Relaxed structures: amorphous SiO2/HfO2 with an oxide layer of 50% Ho and 50% Sc

Each slab has the added oxide between SiO2 below and HfO2 above. Learned potentials melted, quenched and relaxed it. DFT then relaxed only its middle, for up to 12 steps.

A slab (Hf24Ho4O108Sc4Si24), relaxed in r2SCAN:
164
Lattice="10.5 0 0 0 10.5 0 0 0 29" pbc="T T F"
O 8.34 2.939 5.184
O 9.342 5.638 5.423
O 2.795 9.296 5.614
O 0.24 7.899 5.748
O 4.373 0.968 5.772
O 0.444 3.66 5.782
Si 9.357 4.074 5.87
O 2.63 5.498 5.888
O 7.881 7.636 6.145
O 5.598 9.187 6.194
O 5.832 3.13 6.312
Si 9.432 7.019 6.291
Si 4.148 9.952 6.32
O 2.979 3.093 6.389
Si 1.805 4.212 6.514
O 5.072 6.774 6.482
Si 1.552 8.604 6.487
Si 4.413 2.364 6.62
Si 7.42 2.819 6.592
Si 6.339 7.835 6.759
Si 3.541 6.37 6.937
O 8.438 3.956 7.268
O 2.469 7.542 7.352
O 0.802 9.751 7.351
O 7.462 1.465 7.526
O 9.897 6.681 7.831
O 3.784 10.035 7.912
O 1.189 4.68 7.971
O 4.423 2.023 8.209
O 3.766 5.393 8.211
O 6.7 7.83 8.336
Si 0.62 0.262 8.59
O 9.77 1.144 8.576
O 1.883 1.278 8.59
Si 3.447 0.871 8.774
Si 0.252 5.694 8.832
Si 8.202 1.289 8.98
O 8.008 2.739 9.749
O 10.046 4.484 9.71
O 7.69 5.526 9.672
Si 6.888 6.957 9.695
Si 4.042 5.742 9.846
O 7.668 0.061 9.868
O 0.666 6.763 9.909
O 0.62 9.932 9.988
O 5.403 6.539 10.07
Si 8.51 4.226 10.169
O 3.864 0.651 10.274
O 3.017 6.736 10.597
O 4.14 4.37 10.717
O 7.582 7.985 10.701
Si 7.639 9.545 11.194
Si 1.545 6.813 11.274
Si 0.301 9.584 11.538
Si 3.584 1.33 11.686
O 2.231 2.236 11.847
O 8.83 4.137 11.796
O 9.173 9.636 11.822
O 1.099 8.232 11.921
O 4.759 2.316 12.224
Ho 0.592 3.648 12.17
Si 4.801 3.936 12.151
O 6.381 4.219 12.185
O 1.278 5.594 12.259
O 6.575 9.877 12.299
O 0.657 0.212 12.618
O 3.508 0.113 12.715
Si 7.699 3.579 12.941
O 7.936 1.994 12.96
O 4.038 4.659 13.403
Sc 9.44 0.868 13.613
Sc 2.047 1.159 13.835
O 0.048 2.564 13.92
Ho 5.274 10.122 14.056
O 7.873 4.301 14.333
O 2.404 3.109 14.749
Si 3.299 4.47 14.847
O 3.512 0.54 15.126
O 4.886 8.291 15.061
O 8.759 10.352 15.154
O 2.35 5.702 15.346
O 0.881 0.691 15.38
O 6.08 1.205 15.586
O 0.152 7.346 15.563
O 7.525 7.796 15.742
O 10.462 4.702 15.89
Ho 8.227 5.713 15.854
O 4.355 4.053 16.018
Hf 0.748 2.661 16.143
Si 0.917 6.006 16.122
Sc 4.363 1.923 16.279
Hf 9.232 8.747 16.317
Sc 7.781 1.109 16.572
Ho 2.258 9.998 16.642
Hf 5.64 7.789 16.76
O 6.349 5.761 16.9
O 9.578 2.021 16.966
O 2.46 1.685 17.233
O 4.481 9.688 17.268
O 7.958 9.881 17.508
O 9.028 6.832 17.597
O 0.11 9.443 17.669
O 1.172 6.145 17.764
O 4.015 6.577 17.759
Hf 4.98 4.794 17.949
O 4.721 2.666 18.213
O 0.882 3.384 18.157
O 7.642 2.398 18.384
O 6.097 8.371 18.79
O 2.39 9.637 18.755
Hf 9.704 2.478 18.98
Hf 2.505 2.468 19.14
Hf 9.898 6.363 19.208
Hf 4.407 9.678 19.222
Hf 2.614 6.48 19.277
Hf 7.572 9.54 19.416
O 3.206 4.507 19.542
O 6.106 0.413 19.618
O 0.885 1.276 19.573
O 6.03 4.448 19.567
Hf 0.613 9.68 19.587
Hf 6.191 2.492 19.681
O 9.396 4.413 19.787
O 0.953 7.577 19.811
O 9.034 0.619 19.884
O 8.989 8.089 19.926
O 3.69 1.021 19.977
O 3.786 7.884 20.01
O 2.317 2.646 21.543
O 7.569 2.645 21.533
O 2.319 6.144 21.544
O 7.57 6.145 21.533
O 2.317 9.647 21.544
O 7.568 9.646 21.534
O 4.843 2.641 21.738
O 10.096 2.642 21.734
O 4.844 6.14 21.737
O 10.097 6.143 21.732
O 4.843 9.641 21.738
O 10.095 9.641 21.735
Hf 3.73 0.892 22.03
Hf 8.982 0.891 22.018
Hf 3.73 4.391 22.03
Hf 8.982 4.392 22.018
Hf 3.732 7.891 22.029
Hf 8.983 7.891 22.018
Hf 1.065 2.641 23.126
Hf 6.319 2.64 23.12
Hf 1.065 6.141 23.125
Hf 6.319 6.14 23.119
Hf 1.065 9.64 23.126
Hf 6.319 9.64 23.12
O 2.36 0.894 23.503
O 7.612 0.894 23.491
O 10.419 0.891 23.546
O 2.36 4.391 23.502
O 7.612 4.393 23.489
O 10.418 4.392 23.548
O 2.36 7.893 23.5
O 7.612 7.892 23.488
O 10.418 7.89 23.548
O 5.173 0.89 23.551
O 5.172 4.391 23.551
O 5.172 7.89 23.551

A slab (Hf24Ho4O108Sc4Si24), relaxed in r2SCAN:
164
Lattice="10.5 0 0 0 10.5 0 0 0 29" pbc="T T F"
O 6.88 1.986 5.383
O 9.453 3.037 5.373
O 0.9 5.006 5.477
O 8.8 5.603 5.598
O 7.811 8.13 5.618
O 8.746 0.333 5.756
O 3.539 5.602 5.774
O 6.226 5.941 5.877
O 4.389 0.881 6.036
Si 8.409 1.913 5.959
Si 9.922 4.499 5.993
O 1.839 7.519 5.987
O 4.967 3.49 6.082
Si 2.026 5.938 6.24
Si 7.684 6.596 6.22
Si 5.539 1.998 6.306
O 10.185 8.838 6.306
O 2.057 10.131 6.288
Si 4.941 5.082 6.393
Si 8.664 9.329 6.367
Si 1.22 8.806 6.73
Si 3.386 0.126 7.077
O 8.416 2.32 7.53
O 10.035 4.465 7.622
O 1.813 5.718 7.841
O 7.998 6.759 7.834
O 3.985 9.291 7.763
O 5.978 1.661 7.852
O 8.048 9.364 7.887
O 4.933 5.23 7.996
O 3.024 1.074 8.321
O 1.68 3.224 8.419
O 1.264 8.725 8.351
Si 0.859 4.606 8.536
O 5.887 7.891 8.545
Si 7.259 2.281 8.646
Si 7.469 8.053 8.686
Si 4.512 8.521 9.064
Si 2.83 2.445 9.194
O 6.847 3.761 9.166
Si 5.333 4.383 9.304
O 4.255 3.186 9.379
O 7.772 1.264 9.774
O 10.067 10.157 9.838
Si 0.813 9.132 9.875
O 0.314 4.825 10.012
O 3.834 7.345 10.007
O 8.065 7.92 10.135
O 4.683 9.704 10.183
Ho 9.067 5.976 10.508
O 5.467 5.364 10.557
Si 9.048 0.698 10.664
O 2.22 2.555 10.731
O 0.383 7.741 10.671
O 2.091 9.748 10.675
O 9.931 1.935 11.081
Si 4.744 6.677 11.255
Si 3.565 9.972 11.328
O 5.911 7.668 11.72
O 3.831 0.979 11.782
O 8.564 4.513 11.895
O 8.355 10.36 11.87
Ho 0.284 3.551 12.003
Sc 7.593 8.586 12.012
Si 3.083 2.34 12.131
Si 0.23 7.32 12.299
O 4.218 3.409 12.407
O 0.604 5.791 12.443
O 3.97 6.105 12.546
O 9.082 7.341 12.454
O 3.795 9.199 12.725
O 0.914 8.506 13.131
O 1.914 2.456 13.258
Hf 8.016 4.358 13.738
O 9.25 2.704 13.795
Hf 4.723 4.718 13.784
O 6.486 5.783 14.025
O 6.37 3.223 14.251
Si 4.034 9.556 14.304
O 4.186 0.666 14.636
Si 1.085 9.079 14.631
O 0.603 0.152 14.673
O 5.32 8.748 14.835
O 9.321 5.293 14.887
O 2.654 9.014 15.006
Hf 9.521 1.336 15.11
O 3.947 3.322 15.346
Ho 2.26 1.801 15.461
Sc 5.498 2.033 15.53
O 4.228 5.848 15.483
Sc 5.902 7.049 15.513
O 8.192 10.263 15.47
O 0.183 8.149 15.596
O 0.232 2.372 16.236
Hf 9.68 6.595 16.214
O 7.717 7.056 16.532
O 7.776 1.899 16.67
Si 7.451 0.267 16.785
O 2.538 0.348 16.972
O 5.823 0.265 16.96
Hf 4.106 4.617 17.058
O 0.657 5.772 17.318
O 5.634 3.371 17.428
O 2.572 3.33 17.591
O 5.502 6.49 17.644
O 8.582 4.703 17.866
Ho 0.304 3.515 18.079
O 7.852 10.067 18.212
O 0.193 10.207 18.295
Hf 7.369 3.175 18.542
Hf 7.511 6.456 18.459
O 9.301 7.301 18.645
Hf 2.242 10.309 18.707
O 3.968 8.923 18.776
O 9.193 2.184 18.933
O 3.66 5.294 18.982
Hf 5.551 10.29 18.962
Hf 0.592 6.678 19.11
O 4.019 1.035 19.173
Hf 4.528 7.066 19.282
Hf 9.335 0.288 19.385
Sc 3.248 2.85 19.43
O 6.672 1.458 19.614
O 1.554 1.636 19.602
O 6.712 4.906 19.6
O 6.394 8.181 19.551
O 1.583 8.325 19.591
O 1.113 4.851 19.697
O 5.209 3.183 21.24
O 10.458 3.179 21.231
O 5.209 6.684 21.239
O 10.457 6.682 21.232
O 5.21 10.186 21.239
O 10.459 10.184 21.236
O 2.489 3.185 21.427
O 7.738 3.186 21.433
O 2.488 6.683 21.431
O 7.738 6.687 21.439
O 2.49 10.182 21.43
O 7.739 10.188 21.434
Hf 1.374 1.433 21.712
Hf 6.623 1.436 21.723
Hf 1.376 4.932 21.713
Hf 6.626 4.936 21.724
Hf 1.376 8.433 21.715
Hf 6.627 8.437 21.722
Hf 3.96 3.183 22.822
Hf 9.214 3.183 22.82
Hf 3.962 6.682 22.823
Hf 9.216 6.684 22.823
Hf 3.962 10.183 22.822
Hf 9.213 10.185 22.822
O 0.011 1.434 23.192
O 2.817 1.436 23.238
O 5.259 1.433 23.199
O 8.068 1.437 23.247
O 0.012 4.931 23.188
O 2.817 4.933 23.244
O 5.26 4.935 23.198
O 8.07 4.934 23.249
O 0.012 8.429 23.191
O 2.817 8.434 23.245
O 5.26 8.433 23.195
O 8.07 8.44 23.249

A slab (Hf24Ho4O108Sc4Si24), relaxed in r2SCAN:
164
Lattice="10.5 0 0 0 10.5 0 0 0 29" pbc="T T F"
O 8.882 0.385 5.085
O 0.942 1.291 5.178
O 3.593 0.827 5.312
O 0.524 9.231 5.307
O 6.196 0.616 5.397
O 0.556 6.672 5.539
Si 10.387 0.167 5.665
O 2.601 3.229 5.82
Si 7.65 1.052 5.93
Si 2.325 1.642 5.921
O 7.774 2.646 5.878
O 9.667 4.363 6.036
O 2.803 8.039 6.044
O 5.389 7.23 6.227
Si 1.197 8.036 6.16
Si 4.857 0.524 6.295
O 7.023 5.058 6.3
O 4.294 5.002 6.631
Si 0.125 5.529 6.605
Si 8.195 3.984 6.657
Si 5.708 5.776 6.888
Si 4.173 8.086 6.904
Si 2.924 4.26 7.035
O 4.696 9.592 6.997
O 10.269 0.291 7.275
O 1.544 5.079 7.265
O 7.701 0.554 7.482
O 2.305 1.253 7.524
O 4.858 1.587 7.553
O 9.619 6.216 7.699
O 0.794 8.129 7.757
O 8.791 8.791 8.179
Si 8.999 10.402 8.185
O 8.339 3.732 8.253
Si 3.509 1.893 8.431
O 3.242 3.494 8.44
O 3.883 7.493 8.398
Si 9.894 7.629 8.435
O 5.988 5.991 8.476
Si 5.008 6.889 9.453
O 9.357 0.25 9.713
Si 7.887 3.546 9.833
O 3.882 1.321 9.853
O 10.2 7.315 9.971
O 6.503 2.521 10.099
O 9.289 2.87 10.339
O 5.676 8.132 10.337
O 4.359 5.858 10.527
Si 5.211 1.741 10.713
O 7.626 4.846 10.698
O 1.5 2.92 11.018
O 5.654 0.279 11.277
Si 9.532 10.496 11.308
Si 10.406 2.771 11.495
Si 0.044 7.653 11.493
O 3.557 9.071 11.504
Si 5.193 9.211 11.49
O 0.017 9.247 11.674
O 4.349 2.561 11.876
O 10.261 1.247 12.028
O 1.586 7.244 11.987
O 8.127 10.186 11.966
Si 2.728 2.986 12.108
Si 4.288 5.472 12.104
O 2.909 4.611 12.385
O 9.656 6.703 12.423
O 10.054 3.881 12.627
Si 2.877 8.066 12.576
O 5.578 4.784 12.751
Ho 7.908 5.285 12.776
O 4.03 6.9 12.879
O 5.763 9.015 13.009
O 2.227 2.199 13.383
Hf 7.072 0.202 13.55
Sc 0.502 5.479 13.545
O 7.474 2.176 13.628
O 2.691 8.736 14.006
Sc 5.601 3.171 14.122
O 7.058 6.777 14.175
O 5.345 0.965 14.613
O 9.278 5.365 14.654
Sc 5.418 7.673 14.66
O 8.145 9.949 14.913
O 0.887 7.102 14.95
O 6.952 4.238 15.076
O 3.909 3.508 15.202
O 0.982 4.265 15.174
Hf 1.835 2.365 15.321
Ho 8.865 2.933 15.308
O 0.075 1.359 15.504
O 4.045 6.417 15.603
Ho 10.067 9.58 15.705
Si 4.487 0.349 15.845
Hf 2.551 7.808 15.816
O 2.99 0.839 15.902
O 4.507 9.19 15.931
Hf 7.625 6.048 15.963
Sc 0.074 5.807 16.327
O 9.125 7.427 16.624
O 6.307 7.385 16.651
Hf 3.704 4.697 16.779
O 1.642 9.162 16.946
O 7.912 1.768 17.007
O 8.829 4.593 16.98
O 2.07 6.16 17.164
O 5.331 0.664 17.265
O 2.303 3.153 17.251
O 5.532 4.083 17.394
O 9.618 9.8 17.763
Hf 6.223 2.398 17.944
Ho 5.613 8.95 17.969
O 10.233 2.738 18.284
O 10.335 6.159 18.401
Hf 9.198 1.059 18.637
Hf 9.219 7.953 18.721
Hf 9.338 4.48 18.939
O 3.623 8.206 18.874
Hf 1.976 9.681 18.882
Hf 1.717 2.58 19.046
O 3.395 4.755 18.977
O 3.202 0.952 19.061
O 7.511 9.412 19.098
O 7.775 2.788 19.226
Hf 1.745 6.173 19.173
O 7.92 6.249 19.213
O 0.7 0.749 19.261
O 0.783 8.128 19.427
O 0.87 4.405 19.71
O 5.335 2.662 20.015
O 5.289 6.264 20.338
O 5.273 9.749 20.264
O 8.726 0.915 20.701
Hf 4.222 0.958 20.836
Hf 4.304 4.523 20.803
O 8.771 8.038 20.804
O 2.864 2.756 20.889
O 8.675 4.433 20.863
O 2.846 6.319 20.927
Hf 4.32 7.991 20.925
O 2.828 9.693 20.92
Hf 7.213 2.732 21.167
Hf 7.212 6.235 21.167
Hf 7.213 9.733 21.17
O 6.323 0.983 21.792
O 0.298 2.723 21.824
O 6.324 4.483 21.785
O 0.297 6.228 21.826
O 6.322 7.983 21.794
O 0.297 9.727 21.835
Hf 9.735 0.981 22.54
Hf 9.736 4.481 22.527
Hf 9.735 7.981 22.536
O 3.375 0.979 22.713
O 3.377 4.483 22.712
O 3.379 7.981 22.723
Hf 2.049 2.728 22.76
Hf 2.05 6.229 22.762
Hf 2.05 9.727 22.765
O 8.521 2.731 22.887
O 8.519 6.225 22.882
O 8.518 9.727 22.893
O 1.009 0.981 23.609
O 1.01 4.476 23.6
O 1.008 7.975 23.607

A slab (Hf24Ho4O108Sc4Si24), relaxed in r2SCAN:
164
Lattice="10.5 0 0 0 10.5 0 0 0 29" pbc="T T F"
O 8.595 2.858 5.22
O 0.786 3.398 5.396
O 10.207 0.818 5.485
O 5.875 2.416 5.542
O 2.65 5.409 5.559
O 3.262 2.797 5.695
Si 10.053 2.413 5.823
O 3.583 8.041 5.769
O 1.741 9.798 5.761
O 4.184 0.282 5.981
Si 7.246 3.088 6.122
Si 2.167 3.931 6.1
Si 4.482 1.883 6.226
O 9.866 8.601 6.179
O 5.073 6.066 6.333
Si 0.245 10.005 6.295
O 7.181 4.684 6.404
Si 3.532 6.531 6.372
O 7.477 7.368 6.37
Si 3.209 9.513 6.356
Si 6.567 6.095 6.907
Si 8.673 8.107 7.203
O 10.048 2.59 7.433
O 7.49 2.323 7.531
O 2.063 4.099 7.734
O 4.572 2.184 7.815
O 2.935 6.519 7.893
O 0.291 10.341 7.885
O 3.147 9.309 7.958
O 8.343 9.506 7.997
Si 8.811 2.454 8.453
O 6.499 6.269 8.528
O 8.938 7.068 8.472
Si 2.335 5.307 8.805
Si 9.527 10.202 8.895
O 5.946 0.172 9.129
Si 4.876 1.441 9.226
O 9.017 1.153 9.381
O 8.717 3.751 9.402
Si 7.651 6.924 9.484
Si 3.219 9.61 9.531
O 3.485 0.698 9.726
O 0.972 5.372 9.718
O 3.422 4.952 9.95
O 7.061 8.311 10.101
O 4.463 8.725 10.088
Si 5.909 9.445 10.212
O 5.262 2.524 10.303
O 9.88 9.407 10.251
O 1.93 9.215 10.41
O 8.179 6 10.685
Si 8.599 4.441 10.854
Si 0.629 9.674 11.238
Si 1.086 4.858 11.266
Ho 4.222 3.82 11.513
O 10.069 4.283 11.609
O 5.907 10.154 11.665
O 7.533 3.765 11.804
O 0.675 0.609 11.939
O 1.947 3.627 11.927
O 1.441 6.191 12.127
O 0.5 8.702 12.572
Si 6.231 0.545 12.936
O 5.798 2.094 13.051
Ho 0.388 2.322 13.14
O 7.852 0.397 13.181
Si 0.959 7.243 13.223
O 5.26 4.853 13.272
Sc 7.068 3.521 13.63
O 10.222 6.706 14.084
O 2.175 7.795 14.163
O 5.486 10.372 14.242
O 2.091 1.193 14.324
O 9.085 3.424 14.257
Sc 1.188 9.978 14.317
O 10.043 0.633 14.518
Si 8.535 0.074 14.632
Si 4.737 4.864 14.796
O 3.276 4.213 14.975
O 8.593 9.045 15.107
O 6.048 4.155 15.567
Si 5.952 0.371 15.706
O 7.512 0.908 15.659
O 4.735 6.242 15.746
Sc 9.489 7.443 15.761
Sc 9.753 4.276 15.864
Ho 2.823 2.369 15.956
O 8.2 5.873 16.174
Ho 2.479 7.045 16.176
O 0.929 8.945 16.165
O 5.061 1.612 16.304
O 0.654 2.824 16.28
O 0.484 5.892 16.464
O 5.89 9.565 16.63
Hf 6.42 5.728 16.928
O 1.839 0.76 17.798
O 3.803 3.52 17.86
O 3.933 7.741 17.899
O 9.375 3.932 17.985
O 9.509 7.803 17.994
O 9.73 0.533 18.131
Hf 0.554 9.399 18.092
Hf 5.368 2.393 18.247
O 1.494 7.43 18.2
Hf 0.458 2.308 18.264
O 1.384 4.163 18.353
O 6.559 4.309 18.381
O 6.691 7.209 18.389
Hf 5.421 8.992 18.412
O 4.651 0.474 18.538
Hf 0.282 5.82 18.529
O 7.15 2.015 19.268
O 7.138 9.5 19.478
Hf 2.978 0.589 19.635
Hf 8.172 3.839 19.555
Hf 8.272 7.752 19.561
Hf 8.447 0.515 19.671
Hf 2.926 4.103 19.674
Hf 2.923 7.46 19.694
O 1.838 9.411 19.662
O 1.802 2.249 19.869
O 9.129 5.796 19.917
O 9.56 2.337 20.086
O 4.38 2.447 20.12
O 1.599 5.848 20.097
O 4.173 5.782 20.081
O 9.613 9.278 20.123
O 4.311 9.101 20.177
O 3.123 0.545 21.77
O 8.373 0.55 21.764
O 3.119 4.048 21.768
O 8.368 4.05 21.765
O 3.122 7.548 21.771
O 8.371 7.542 21.767
O 0.399 0.543 21.966
O 5.651 0.545 21.957
O 0.397 4.045 21.97
O 5.646 4.045 21.958
O 0.399 7.538 21.969
O 5.648 7.545 21.959
Hf 4.533 2.294 22.249
Hf 4.532 5.795 22.247
Hf 9.784 2.294 22.252
Hf 9.782 5.792 22.258
Hf 4.532 9.295 22.252
Hf 9.786 9.292 22.251
Hf 7.12 0.545 23.347
Hf 7.117 4.044 23.349
Hf 7.117 7.543 23.35
Hf 1.87 0.542 23.355
Hf 1.871 4.042 23.356
Hf 1.87 7.541 23.358
O 3.163 2.294 23.721
O 8.411 2.297 23.72
O 3.166 5.795 23.724
O 8.412 5.793 23.729
O 3.163 9.297 23.727
O 8.412 9.297 23.718
O 0.721 2.293 23.782
O 5.97 2.294 23.775
O 0.723 5.792 23.788
O 5.97 5.795 23.773
O 0.721 9.291 23.78
O 5.971 9.295 23.776

A slab (Hf24Ho4O108Sc4Si24), relaxed in r2SCAN:
164
Lattice="10.5 0 0 0 10.5 0 0 0 29" pbc="T T F"
O 2.804 2.815 5.31
O 8.186 3.61 5.291
O 4.209 0.537 5.521
O 5.684 2.677 5.457
O 9.304 6.249 5.548
O 0.268 4.088 5.631
O 7.726 0.898 5.675
O 0.856 7.983 5.732
Si 4.201 2.12 5.883
Si 7.235 2.443 5.966
Si 9.264 4.665 5.964
O 3.549 8.567 6.041
O 8.827 8.846 5.974
O 6.186 9.282 5.953
Si 1.425 3.113 6.202
Si 9.853 7.605 6.284
Si 4.667 9.713 6.341
Si 7.643 9.903 6.367
O 0.707 1.694 6.595
Si 2.077 8.446 6.716
O 1.689 9.894 7.321
O 4.124 2.274 7.489
O 8.797 4.752 7.519
O 7.365 2.613 7.588
O 1.978 3.761 7.587
Si 0.971 0.713 7.878
O 2.145 7.383 7.949
O 10.065 7.369 7.91
O 4.688 10.034 7.93
O 7.71 10.076 7.977
Si 2.926 2.761 8.456
Si 7.881 3.848 8.506
O 10.11 0.345 8.641
O 1.993 1.491 8.886
Si 0.854 7.152 8.913
O 6.651 4.611 9.244
Si 5.763 10.367 9.235
Si 8.616 0.067 9.446
O 8.902 3.322 9.549
O 0.99 5.612 9.533
O 6.022 8.831 9.688
O 7.104 0.736 9.812
O 3.038 3.66 9.792
O 8.775 9.104 10.229
O 4.693 0.521 10.312
O 0.919 8.088 10.264
Si 1.665 4.389 10.369
Si 6.581 5.576 10.546
O 7.982 6.441 10.466
O 5.307 6.598 10.578
O 0.608 3.151 10.674
O 9.466 1.097 10.78
Si 9.487 2.718 10.86
Si 5.6 8.118 11.055
Si 8.346 7.873 11.175
Ho 1.232 1.024 11.627
O 2.168 4.847 11.802
O 4.404 8.889 11.802
Si 4.469 0.058 11.867
O 6.329 4.772 11.926
Si 0.678 8.093 11.89
O 6.961 8.161 12.013
O 8.813 3.297 12.173
O 9.628 7.581 12.179
O 3.11 0.697 12.348
O 0.653 9.577 12.547
O 1.781 7.21 12.704
O 5.665 0.372 12.923
Si 2.491 5.772 13.059
O 0.634 2.273 13.258
Si 5.536 4.908 13.333
O 4.112 5.752 13.277
O 8.541 0.623 13.458
O 5.256 3.347 13.752
Hf 9.184 2.503 13.937
O 1.72 5.142 14.348
Hf 6.834 0.375 14.446
O 6.517 5.628 14.422
Ho 9.867 9.652 14.457
O 9.223 4.432 14.899
O 7.704 9.115 14.921
Sc 1.437 2.985 14.962
O 7.521 2.286 15.128
O 3.223 2.501 15.151
Si 4.787 2.725 15.182
O 10.318 1.2 15.451
Sc 6.863 7.306 15.515
Sc 0.264 5.839 15.59
O 10.347 7.82 15.605
O 5.278 1.226 15.784
Sc 7.551 4.168 15.987
O 5.351 8.215 16.102
O 5.419 3.806 16.228
O 0.657 3.949 16.509
O 6.72 5.819 17.223
Ho 9.875 1.186 17.574
O 1.187 6.23 17.594
O 8.721 9.755 17.623
O 8.614 3.257 17.657
O 9.185 6.143 17.71
O 3.511 9.831 17.715
Hf 4.62 1.123 17.811
O 3.546 2.945 17.816
O 4.032 6.369 17.938
Ho 10.335 8.146 17.871
Hf 4.89 8.304 17.988
Hf 5.029 4.575 18.096
O 0.822 10.208 18.204
Hf 10.415 4.522 18.261
O 5.935 10.23 18.445
O 5.946 2.439 18.573
O 0.604 2.516 18.774
O 6.535 7.895 19.071
Hf 7.747 6.277 19.155
Hf 2.429 6.385 19.27
Hf 7.694 9.683 19.287
Hf 2.389 2.983 19.434
Hf 7.63 2.976 19.411
Hf 2.317 9.74 19.372
O 6.46 4.733 19.526
O 1.271 8.013 19.519
O 3.42 1.104 19.727
O 8.552 1.111 19.681
O 1.287 4.746 19.699
O 3.763 4.593 19.819
O 8.945 8.056 19.774
O 3.746 8.173 19.808
O 8.987 4.594 19.865
O 2.507 2.856 21.48
O 7.758 2.864 21.484
O 2.512 6.362 21.48
O 7.76 6.361 21.485
O 2.51 9.867 21.484
O 7.761 9.861 21.484
O 5.036 2.859 21.677
O 10.285 2.862 21.68
O 5.038 6.362 21.681
O 10.288 6.36 21.674
O 5.04 9.861 21.675
O 10.287 9.861 21.682
Hf 3.921 1.11 21.968
Hf 9.174 1.11 21.968
Hf 3.925 4.61 21.963
Hf 9.172 4.611 21.968
Hf 3.926 8.112 21.965
Hf 9.174 8.11 21.968
Hf 1.259 2.859 23.067
Hf 6.506 2.86 23.068
Hf 1.26 6.359 23.063
Hf 6.51 6.36 23.071
Hf 1.26 9.86 23.069
Hf 6.509 9.861 23.068
O 2.553 1.112 23.443
O 7.801 1.113 23.439
O 2.554 4.61 23.434
O 7.803 4.612 23.443
O 2.554 8.112 23.435
O 7.804 8.11 23.441
O 0.111 1.111 23.495
O 5.36 1.11 23.494
O 0.113 4.613 23.493
O 5.362 4.61 23.492
O 0.113 8.108 23.494
O 5.363 8.114 23.496

A slab (Hf24Ho4O108Sc4Si24), relaxed in r2SCAN:
164
Lattice="10.5 0 0 0 10.5 0 0 0 29" pbc="T T F"
O 7.322 1.73 5.357
O 6.641 9.567 5.437
O 9.236 10.458 5.466
O 7.495 7.1 5.623
O 0.609 8.67 5.582
O 7.77 4.581 5.675
O 1.306 0.767 5.826
Si 7.697 0.242 5.91
O 10.034 6.24 5.889
O 4.83 7.526 6.025
O 2.22 6.694 6.083
Si 0.179 10.134 6.121
Si 6.352 8.117 6.169
O 3.028 2.708 6.296
Si 7.357 3.101 6.264
Si 8.454 5.959 6.265
O 4.219 4.967 6.385
Si 0.727 7.261 6.383
Si 3.73 6.478 6.649
O 5.844 3.1 6.881
Si 1.938 1.7 6.998
Si 4.263 3.494 7.052
O 8.655 2.882 7.193
O 7.672 0.173 7.544
O 0.671 2.4 7.799
O 6.643 8.289 7.752
O 0.143 10.117 7.751
O 8.443 6.073 7.899
O 0.541 7.594 7.983
O 2.887 0.908 8.084
O 3.634 6.554 8.247
Si 9.725 2.888 8.38
O 3.903 3.24 8.645
Si 7.491 9.409 8.553
Si 0.024 8.908 8.832
O 10.012 4.357 9.015
O 8.918 8.806 9.051
Si 3.556 1.767 9.287
Si 8.691 5.296 9.293
O 9.207 1.971 9.62
O 4.71 0.859 9.914
O 7.684 4.12 9.883
Si 3.422 6.555 9.858
O 6.767 9.836 9.92
O 0.751 9.408 10.154
O 2.097 5.61 10.275
O 2.908 8.038 10.3
O 2.564 2.094 10.523
O 8.694 6.413 10.455
Si 8.146 2.721 10.612
O 4.73 6.215 10.687
Si 6.02 0.478 10.761
O 6.838 1.862 10.829
Si 1.9 8.884 11.188
Si 1.496 5.38 11.762
Si 2.967 2.889 11.873
O 2.783 10.068 11.856
O 4.308 3.671 11.969
O 10.423 5.57 12.043
O 8.887 2.827 12.061
O 1.541 3.731 12.078
Si 8.895 6.161 12.056
O 5.848 10.492 12.291
O 0.999 8.281 12.384
O 7.718 5.255 12.718
Ho 5.052 5.541 12.671
Sc 0.15 2.274 12.82
O 2.57 6.072 12.762
O 8.889 7.488 12.979
O 2.812 1.863 13.142
Si 2.471 0.259 13.283
Hf 9.917 9.171 13.319
O 8.364 10.473 13.293
O 0.799 0.343 13.367
Si 6.76 0.172 13.666
Ho 7.784 3.475 14.061
O 6.498 1.673 14.274
O 5.763 4.259 14.425
O 10.141 2.987 14.478
O 3.365 10.275 14.491
O 4.512 6.821 14.611
O 2.845 4.219 14.679
Hf 2.483 6.263 14.805
O 6.3 9.57 14.75
O 0.481 5.658 14.865
O 10.16 8.532 15.109
Ho 4.362 2.67 15.23
Sc 9.205 6.639 15.404
Sc 4.423 8.841 15.441
Hf 1.04 3.845 15.721
O 2.339 8.067 15.774
O 8.157 4.732 15.925
O 7.405 7.312 15.869
O 2.175 2.166 16.046
Ho 5.936 5.669 16.106
O 2.243 5.36 16.756
Sc 7.34 9.082 16.771
Hf 0.751 8.758 16.861
O 4.909 3.751 17.066
O 5.365 9.303 17.118
O 4.055 0.947 17.269
O 9.959 6.969 17.289
O 9.364 9.855 17.254
Si 2.48 1.271 17.375
O 10.39 3.668 17.429
O 1.574 10.446 17.4
O 4.669 6.837 17.518
Hf 8.432 4.361 17.916
Hf 2.956 6.167 18.345
O 7.344 2.9 18.435
O 6.767 5.403 18.391
O 1.683 7.742 18.482
O 7.104 0.242 18.55
O 7.351 8.164 18.622
O 2.125 2.208 18.664
Hf 5.175 10.459 18.8
Hf 5.512 3.526 18.945
Hf 8.966 10.458 19.063
Hf 0.02 6.848 19.229
Hf 5.879 7.125 19.172
Hf 0.684 3.321 19.275
O 1.484 5.214 19.377
O 4.723 1.795 19.634
O 9.773 1.754 19.604
O 9.451 5.087 19.585
O 4.393 5.239 19.626
O 4.563 8.693 19.659
O 9.75 8.678 19.71
O 0.458 3.451 21.313
O 5.707 3.456 21.306
O 0.46 6.957 21.312
O 5.708 6.953 21.304
O 0.46 10.453 21.317
O 5.709 10.454 21.306
O 3.177 3.454 21.498
O 8.432 3.456 21.506
O 3.182 6.955 21.506
O 8.43 6.957 21.501
O 3.181 10.457 21.499
O 8.434 10.454 21.506
Hf 4.297 1.706 21.785
Hf 9.549 1.705 21.798
Hf 4.295 5.204 21.788
Hf 9.545 5.208 21.791
Hf 4.298 8.706 21.786
Hf 9.55 8.705 21.797
Hf 1.711 3.453 22.896
Hf 6.958 3.454 22.892
Hf 1.711 6.954 22.897
Hf 6.958 6.954 22.891
Hf 1.716 10.454 22.898
Hf 6.961 10.453 22.892
O 0.417 1.706 23.274
O 2.861 1.705 23.315
O 5.665 1.707 23.259
O 8.106 1.704 23.319
O 0.413 5.209 23.264
O 2.856 5.201 23.317
O 5.661 5.205 23.263
O 8.104 5.207 23.316
O 0.419 8.704 23.272
O 2.862 8.708 23.315
O 5.666 8.706 23.26
O 8.107 8.702 23.319
